Relaxed surfaces of Cu11Al9 (P2/m)

Miller indices refer to the conventional cell with roughly a = 11.9 Å, b = 4.0 Å, c = 6.8 Å, beta = 125.0°. A slab's termination, or an adsorbate's site, needn't be the most stable one. Unless it was free, the lattice is the bulk crystal's, which may come from another functional.

A (010) slab (18 Al and 22 Cu atoms), relaxed in RPBE with the first 20 atoms held:
40
Lattice="6.9394 0 0 0.0141 10.0174 0 0 0 20.3264" pbc="T T F"
Al 3.47 0 9.132
Al 0.807 1.227 9.132
Cu 3.362 2.441 9.132
Al 5.627 3.527 9.132
Cu 1.135 3.892 9.132
Cu 3.477 5.009 9.132
Cu 5.818 6.126 9.132
Al 1.327 6.49 9.132
Cu 3.591 7.576 9.132
Al 6.147 8.791 9.132
Cu 0 0 11.194
Cu 2.354 1.087 11.194
Al 4.832 1.603 11.194
Cu 0.151 2.575 11.194
Al 2.568 3.847 11.194
Cu 0.007 5.009 11.194
Al 4.385 6.171 11.194
Cu 6.802 7.442 11.194
Al 2.122 8.415 11.194
Cu 4.599 8.93 11.194
Cu 0 0 7.039
Al 2.588 3.814 6.982
Al 4.365 6.204 6.982
Cu 2.41 1.059 7.058
Cu 0.284 2.539 7.079
Cu 6.669 7.478 7.079
Cu 4.543 8.958 7.058
Al 4.899 1.546 7.151
Cu 0.007 5.009 7.169
Al 2.054 8.472 7.151
Al 5.546 3.561 13.075
Al 1.408 6.457 13.075
Cu 3.235 2.454 13.225
Cu 3.719 7.563 13.225
Al 3.47 0 13.341
Cu 1.083 3.896 13.289
Cu 3.477 5.009 13.291
Cu 5.871 6.122 13.289
Al 0.811 1.245 13.352
Al 6.143 8.773 13.352

A (010) slab (18 Al and 22 Cu atoms), relaxed in RPBE with the first 20 atoms held:
40
Lattice="6.9394 0 0 0.0141 10.0174 0 0 0 20.3264" pbc="T T F"
Al 3.47 0 5.735
Al 0.811 1.245 5.725
Al 6.143 8.773 5.725
Cu 1.083 3.896 5.788
Cu 3.477 5.009 5.786
Cu 5.871 6.122 5.788
Cu 3.235 2.454 5.852
Cu 3.719 7.563 5.852
Al 5.546 3.561 6.001
Al 1.408 6.457 6.001
Cu 0 0 7.882
Cu 2.354 1.087 7.882
Al 4.832 1.603 7.882
Cu 0.151 2.575 7.882
Al 2.568 3.847 7.882
Cu 0.007 5.009 7.882
Al 4.385 6.171 7.882
Cu 6.802 7.442 7.882
Al 2.122 8.415 7.882
Cu 4.599 8.93 7.882
Al 3.47 0 9.923
Cu 3.397 2.455 9.912
Cu 1.187 3.862 9.931
Cu 5.767 6.155 9.931
Cu 3.557 7.562 9.912
Al 0.852 1.18 9.964
Al 5.657 3.544 9.961
Cu 3.477 5.009 9.975
Al 1.297 6.473 9.961
Al 6.102 8.837 9.964
Al 4.906 1.547 11.909
Cu 0.007 5.009 11.865
Al 2.047 8.471 11.909
Cu 2.429 1.054 12.022
Cu 0.295 2.537 11.985
Cu 6.659 7.48 11.985
Cu 4.524 8.963 12.022
Cu 0 0 12.058
Al 2.607 3.786 12.097
Al 4.347 6.231 12.097

A (010) slab with N added as an adsorbate (18 Al, 22 Cu and 1 N atoms), relaxed in RPBE with the first 20 atoms held:
41
Lattice="6.9394 0 0 0.0141 10.0174 0 0 0 20.3264" pbc="T T F"
Al 2.588 3.814 5.732
Al 4.365 6.204 5.732
Cu 0 0 5.789
Cu 2.41 1.059 5.808
Cu 0.284 2.539 5.829
Cu 6.669 7.478 5.829
Cu 4.543 8.958 5.808
Al 4.899 1.546 5.901
Cu 0.007 5.009 5.919
Al 2.054 8.472 5.901
Al 3.47 0 7.882
Al 0.807 1.227 7.882
Cu 3.362 2.441 7.882
Al 5.627 3.527 7.882
Cu 1.135 3.892 7.882
Cu 3.477 5.009 7.882
Cu 5.818 6.126 7.882
Al 1.327 6.49 7.882
Cu 3.591 7.576 7.882
Al 6.147 8.791 7.882
Al 2.14 8.422 9.739
Cu 0.11 2.572 9.875
Cu 6.879 5.013 9.866
Cu 6.794 7.466 9.908
Cu 2.32 1.036 9.971
Al 4.773 1.546 9.982
Al 2.511 3.877 9.969
Al 4.358 6.189 9.971
Cu 4.633 8.976 9.967
Cu 0.009 0.008 10.07
Al 5.427 3.615 11.734
Al 1.41 6.571 11.788
Cu 3.079 2.417 11.938
Cu 3.406 5.046 12.043
Cu 5.866 6.101 12.032
Cu 3.687 7.638 11.99
Cu 0.97 4.113 12.054
Al 0.533 1.706 12.218
Al 6.079 8.612 12.178
Al 2.238 9.639 12.207
N 0.383 9.922 12.605

A (010) slab with N added as an adsorbate (18 Al, 22 Cu and 1 N atoms), relaxed in RPBE with the first 20 atoms held:
41
Lattice="6.9394 0 0 0.0141 10.0174 0 0 0 20.3264" pbc="T T F"
Al 3.47 0 5.735
Al 0.811 1.245 5.725
Al 6.143 8.773 5.725
Cu 1.083 3.896 5.788
Cu 3.477 5.009 5.786
Cu 5.871 6.122 5.788
Cu 3.235 2.454 5.852
Cu 3.719 7.563 5.852
Al 5.546 3.561 6.001
Al 1.408 6.457 6.001
Cu 0 0 7.882
Cu 2.354 1.087 7.882
Al 4.832 1.603 7.882
Cu 0.151 2.575 7.882
Al 2.568 3.847 7.882
Cu 0.007 5.009 7.882
Al 4.385 6.171 7.882
Cu 6.802 7.442 7.882
Al 2.122 8.415 7.882
Cu 4.599 8.93 7.882
Al 3.505 0.005 9.903
Cu 3.355 2.457 9.888
Al 5.645 3.507 9.898
Cu 5.924 6.144 9.922
Cu 3.527 7.545 9.923
Al 0.848 1.175 9.953
Cu 1.149 3.948 9.952
Cu 3.558 4.986 9.975
Al 6.133 8.778 9.961
Al 1.714 6.104 11.281
Al 4.859 1.595 11.924
Cu 6.581 4.883 11.95
Al 2.026 8.657 11.879
Cu 6.883 0.034 12.037
Cu 2.419 1.064 12.034
Cu 0.222 2.514 11.962
Cu 4.535 9.026 12.026
Cu 6.709 7.494 12.066
Al 2.521 3.534 12.177
Al 4.464 6.431 12.154
N 3.052 5.273 12.385

A (010) slab (18 Al and 22 Cu atoms), relaxed in RPBE with the first 20 atoms held:
40
Lattice="6.9394 0 0 0.0141 10.0174 0 0 0 20.3264" pbc="T T F"
Al 2.588 3.814 5.732
Al 4.365 6.204 5.732
Cu 0 0 5.789
Cu 2.41 1.059 5.808
Cu 0.284 2.539 5.829
Cu 6.669 7.478 5.829
Cu 4.543 8.958 5.808
Al 4.899 1.546 5.901
Cu 0.007 5.009 5.919
Al 2.054 8.472 5.901
Al 3.47 0 7.882
Al 0.807 1.227 7.882
Cu 3.362 2.441 7.882
Al 5.627 3.527 7.882
Cu 1.135 3.892 7.882
Cu 3.477 5.009 7.882
Cu 5.818 6.126 7.882
Al 1.327 6.49 7.882
Cu 3.591 7.576 7.882
Al 6.147 8.791 7.882
Cu 2.319 1.078 9.914
Cu 0.136 2.55 9.92
Cu 6.935 5.005 9.887
Cu 6.825 7.463 9.919
Cu 4.638 8.94 9.914
Cu 0.002 0 10.002
Al 4.8 1.534 9.961
Al 2.539 3.853 9.961
Al 4.41 6.169 9.961
Al 2.157 8.483 9.965
Al 5.528 3.554 11.784
Al 1.427 6.465 11.788
Cu 3.219 2.453 11.959
Cu 1.053 3.916 12.029
Cu 3.478 5.009 12.037
Cu 5.901 6.103 12.027
Cu 3.738 7.566 11.966
Al 0.83 1.267 12.107
Al 6.128 8.75 12.106
Al 3.478 10.014 12.077

A (51-1) slab with N added as an adsorbate (36 Al, 44 Cu and 1 N atoms), relaxed in RPBE with the first 40 atoms held:
81
Lattice="8.0725 0 0 -0.344 17.3686 0 0 0 20.9564" pbc="T T F"
Al 2.269 3.151 5.919
Al 2.136 11.958 5.942
Al 5.796 14.494 6.048
Cu 3.841 16.041 6.024
Cu 3.96 1.357 6.131
Cu 0.142 1.624 6.118
Al 5.911 2.925 6.103
Cu 4.027 7.377 6.144
Cu 3.74 10.079 6.142
Al 5.72 11.595 6.114
Cu 2.06 5.76 6.194
Cu 5.99 5.796 6.179
Cu -0.037 10.355 6.18
Cu 1.846 14.496 6.21
Al 6.239 0.067 6.287
Cu -0.024 4.149 6.343
Cu -0.246 12.909 6.313
Al 1.499 17.013 6.298
Al 6.006 8.815 6.437
Al 1.758 8.27 6.484
Al 0.129 6.188 7.766
Al -0.007 14.874 7.874
Al 3.804 5.743 8.048
Cu 1.85 10.29 7.981
Cu 2.027 1.57 8.072
Cu -0.142 8.676 8.126
Al 3.62 14.407 8.057
Cu -0.332 17.353 8.113
Al 4.042 0.001 8.176
Cu 1.811 4.22 8.238
Cu 6.118 4.44 8.223
Al 4.15 2.93 8.342
Cu 3.922 8.81 8.252
Cu 1.612 12.933 8.27
Cu 5.92 13.16 8.264
Cu 5.88 7.081 8.379
Al 3.95 11.578 8.421
Cu 5.715 15.753 8.436
Al 7.724 2.469 8.502
Al 7.592 11.183 8.554
Al 1.67 8.637 9.92
Al 6.091 9.109 9.858
Al 6.338 0.436 9.969
Cu 7.975 4.48 10.109
Cu 7.809 13.193 10.06
Al 1.462 17.35 10.12
Al 2.028 5.797 10.176
Cu 3.985 7.348 10.197
Cu 1.635 11.41 10.229
Cu 7.579 15.816 10.238
Cu 3.81 16.055 10.22
Al 1.944 2.881 10.271
Cu 5.94 2.923 10.341
Cu 5.742 11.588 10.307
Cu 3.953 1.315 10.377
Cu 7.766 7.096 10.396
Al 1.816 14.535 10.393
Cu 3.742 9.953 10.531
Al 5.657 5.419 10.599
Al 5.484 14.077 10.674
Al 3.872 12.04 11.974
Al 7.804 2.738 12.112
Cu 5.773 7.487 12.075
Al 7.563 11.651 12.137
Cu 5.644 16.104 12.119
Al 4.12 3.234 12.16
Cu 3.713 5.753 12.18
Cu 5.808 1.26 12.347
Cu 2.005 1.528 12.34
Cu 5.597 10.002 12.33
Cu 1.59 12.93 12.32
Cu 7.656 14.44 12.296
Cu 3.561 14.526 12.261
Cu 1.749 4.199 12.37
Al 7.893 8.887 12.374
Cu 1.872 10.364 12.427
Al -0.284 17.311 12.373
Al 3.355 17.121 12.545
Al 3.416 8.334 12.574
Al 1.181 6.563 12.667
N 1.557 8.372 13.096

A (51-1) slab with N added as an adsorbate (36 Al, 44 Cu and 1 N atoms), relaxed in RPBE with the first 40 atoms held:
81
Lattice="8.0725 0 0 -0.344 17.3686 0 0 0 20.9564" pbc="T T F"
Al 2.269 3.151 5.919
Al 2.136 11.958 5.942
Al 5.796 14.494 6.048
Cu 3.841 16.041 6.024
Cu 3.96 1.357 6.131
Cu 0.142 1.624 6.118
Al 5.911 2.925 6.103
Cu 4.027 7.377 6.144
Cu 3.74 10.079 6.142
Al 5.72 11.595 6.114
Cu 2.06 5.76 6.194
Cu 5.99 5.796 6.179
Cu -0.037 10.355 6.18
Cu 1.846 14.496 6.21
Al 6.239 0.067 6.287
Cu -0.024 4.149 6.343
Cu -0.246 12.909 6.313
Al 1.499 17.013 6.298
Al 6.006 8.815 6.437
Al 1.758 8.27 6.484
Al 0.129 6.188 7.766
Al -0.007 14.874 7.874
Al 3.804 5.743 8.048
Cu 1.85 10.29 7.981
Cu 2.027 1.57 8.072
Cu -0.142 8.676 8.126
Al 3.62 14.407 8.057
Cu -0.332 17.353 8.113
Al 4.042 0.001 8.176
Cu 1.811 4.22 8.238
Cu 6.118 4.44 8.223
Al 4.15 2.93 8.342
Cu 3.922 8.81 8.252
Cu 1.612 12.933 8.27
Cu 5.92 13.16 8.264
Cu 5.88 7.081 8.379
Al 3.95 11.578 8.421
Cu 5.715 15.753 8.436
Al 7.724 2.469 8.502
Al 7.592 11.183 8.554
Al 6.299 0.42 9.936
Al 6.107 9.086 9.903
Cu 7.977 4.519 10.017
Al 1.647 8.7 10.039
Cu 7.81 13.189 10.074
Al 1.48 17.305 10.088
Cu 7.785 7.084 10.22
Cu 3.983 7.348 10.172
Cu 1.691 11.466 10.208
Cu 7.572 15.825 10.239
Cu 3.809 16.04 10.216
Al 1.909 2.905 10.314
Cu 5.972 2.9 10.347
Cu 5.754 11.597 10.318
Cu 3.928 1.32 10.373
Al 2.021 5.841 10.421
Al 1.821 14.509 10.406
Al 5.586 5.394 10.5
Cu 3.759 9.969 10.485
Al 5.491 14.077 10.686
Al 7.67 11.474 12.03
Al 3.853 11.994 11.974
Al 4.161 3.239 12.128
Cu 5.798 7.438 12.066
Cu 5.642 16.092 12.123
Cu 3.843 5.777 12.238
Cu 5.778 1.224 12.321
Cu 2.005 1.47 12.288
Al 7.733 2.782 12.342
Al -0.135 8.705 12.341
Cu 5.627 9.952 12.27
Cu 1.857 10.199 12.315
Cu 1.589 12.893 12.323
Cu 3.562 14.491 12.263
Cu 7.69 14.459 12.281
Al -0.307 17.334 12.362
Cu 1.909 4.237 12.537
Al 7.631 5.855 12.489
Al 3.398 8.282 12.507
Al 3.337 17.07 12.541
N 0.091 4.312 13.246

A (51-1) slab with N added as an adsorbate (36 Al, 44 Cu and 1 N atoms), relaxed in RPBE with the first 40 atoms held:
81
Lattice="8.0725 0 0 -0.344 17.3686 0 0 0 20.9564" pbc="T T F"
Al 2.269 3.151 5.919
Al 2.136 11.958 5.942
Al 5.796 14.494 6.048
Cu 3.841 16.041 6.024
Cu 3.96 1.357 6.131
Cu 0.142 1.624 6.118
Al 5.911 2.925 6.103
Cu 4.027 7.377 6.144
Cu 3.74 10.079 6.142
Al 5.72 11.595 6.114
Cu 2.06 5.76 6.194
Cu 5.99 5.796 6.179
Cu -0.037 10.355 6.18
Cu 1.846 14.496 6.21
Al 6.239 0.067 6.287
Cu -0.024 4.149 6.343
Cu -0.246 12.909 6.313
Al 1.499 17.013 6.298
Al 6.006 8.815 6.437
Al 1.758 8.27 6.484
Al 0.129 6.188 7.766
Al -0.007 14.874 7.874
Al 3.804 5.743 8.048
Cu 1.85 10.29 7.981
Cu 2.027 1.57 8.072
Cu -0.142 8.676 8.126
Al 3.62 14.407 8.057
Cu -0.332 17.353 8.113
Al 4.042 0.001 8.176
Cu 1.811 4.22 8.238
Cu 6.118 4.44 8.223
Al 4.15 2.93 8.342
Cu 3.922 8.81 8.252
Cu 1.612 12.933 8.27
Cu 5.92 13.16 8.264
Cu 5.88 7.081 8.379
Al 3.95 11.578 8.421
Cu 5.715 15.753 8.436
Al 7.724 2.469 8.502
Al 7.592 11.183 8.554
Al 6.116 9.082 9.896
Al 6.316 0.427 9.956
Cu 7.972 4.496 10.022
Al 1.67 8.657 10.014
Cu -0.253 13.204 10.061
Al 1.466 17.358 10.111
Cu 7.775 7.075 10.166
Cu 3.996 7.351 10.216
Cu 1.708 11.462 10.211
Cu 7.577 15.839 10.225
Cu 3.813 16.033 10.223
Al 1.926 2.88 10.273
Cu 5.95 2.895 10.338
Cu 5.754 11.61 10.321
Cu 3.945 1.314 10.386
Al 2.017 5.818 10.381
Cu 3.781 9.983 10.448
Al 1.805 14.562 10.381
Al 5.592 5.362 10.557
Al 5.516 14.088 10.692
Al 7.709 11.448 11.956
Cu 5.896 7.3 12.114
Al 3.874 11.956 12.11
Cu 5.633 16.112 12.135
Al 7.804 2.804 12.162
Al 4.125 3.245 12.171
Cu 2.002 1.536 12.334
Cu 3.768 5.79 12.272
Al -0.089 8.618 12.304
Cu 5.785 9.906 12.289
Cu 1.795 10.165 12.327
Cu 1.575 12.933 12.273
Cu 3.56 14.483 12.257
Cu 7.698 14.511 12.282
Cu 5.817 1.268 12.352
Cu 1.789 4.206 12.428
Al 7.908 5.736 12.393
Al -0.293 17.336 12.378
Al 3.349 17.117 12.537
Al 3.574 8.328 12.612
N 3.806 10.183 12.767

A (51-1) slab (36 Al and 44 Cu atoms), relaxed in RPBE with the first 40 atoms held:
80
Lattice="8.0725 0 0 -0.344 17.3686 0 0 0 20.9564" pbc="T T F"
Al 2.269 3.151 5.919
Al 2.136 11.958 5.942
Al 5.796 14.494 6.048
Cu 3.841 16.041 6.024
Cu 3.96 1.357 6.131
Cu 0.142 1.624 6.118
Al 5.911 2.925 6.103
Cu 4.027 7.377 6.144
Cu 3.74 10.079 6.142
Al 5.72 11.595 6.114
Cu 2.06 5.76 6.194
Cu 5.99 5.796 6.179
Cu -0.037 10.355 6.18
Cu 1.846 14.496 6.21
Al 6.239 0.067 6.287
Cu -0.024 4.149 6.343
Cu -0.246 12.909 6.313
Al 1.499 17.013 6.298
Al 6.006 8.815 6.437
Al 1.758 8.27 6.484
Al 0.129 6.188 7.766
Al -0.007 14.874 7.874
Al 3.804 5.743 8.048
Cu 1.85 10.29 7.981
Cu 2.027 1.57 8.072
Cu -0.142 8.676 8.126
Al 3.62 14.407 8.057
Cu -0.332 17.353 8.113
Al 4.042 0.001 8.176
Cu 1.811 4.22 8.238
Cu 6.118 4.44 8.223
Al 4.15 2.93 8.342
Cu 3.922 8.81 8.252
Cu 1.612 12.933 8.27
Cu 5.92 13.16 8.264
Cu 5.88 7.081 8.379
Al 3.95 11.578 8.421
Cu 5.715 15.753 8.436
Al 7.724 2.469 8.502
Al 7.592 11.183 8.554
Al 6.099 9.078 9.907
Al 6.318 0.432 9.957
Cu 7.981 4.508 10.017
Al 1.67 8.689 10.043
Cu -0.257 13.186 10.08
Al 1.476 17.341 10.113
Cu 7.776 7.104 10.185
Cu 4.006 7.332 10.185
Cu 1.697 11.458 10.204
Cu 7.576 15.828 10.226
Cu 3.811 16.045 10.219
Al 1.933 2.891 10.277
Cu 5.952 2.912 10.341
Cu 5.761 11.591 10.332
Cu 3.945 1.324 10.372
Al 2.003 5.851 10.395
Al 1.816 14.526 10.407
Cu 3.768 9.978 10.476
Al 5.628 5.389 10.568
Al 5.498 14.076 10.7
Al 7.692 11.443 12.013
Al 3.863 11.995 11.98
Cu 5.869 7.347 12.139
Cu 5.647 16.116 12.118
Al 7.803 2.82 12.164
Al 4.122 3.222 12.177
Cu 3.785 5.755 12.236
Cu 5.829 1.273 12.342
Cu 1.998 1.54 12.331
Al -0.104 8.671 12.326
Cu 5.658 9.903 12.274
Cu 1.88 10.182 12.311
Cu 1.593 12.891 12.309
Cu 3.56 14.509 12.261
Cu 7.712 14.487 12.275
Cu 1.784 4.221 12.427
Al 7.89 5.76 12.398
Al -0.29 17.345 12.364
Al 3.494 8.31 12.507
Al 3.365 17.139 12.531
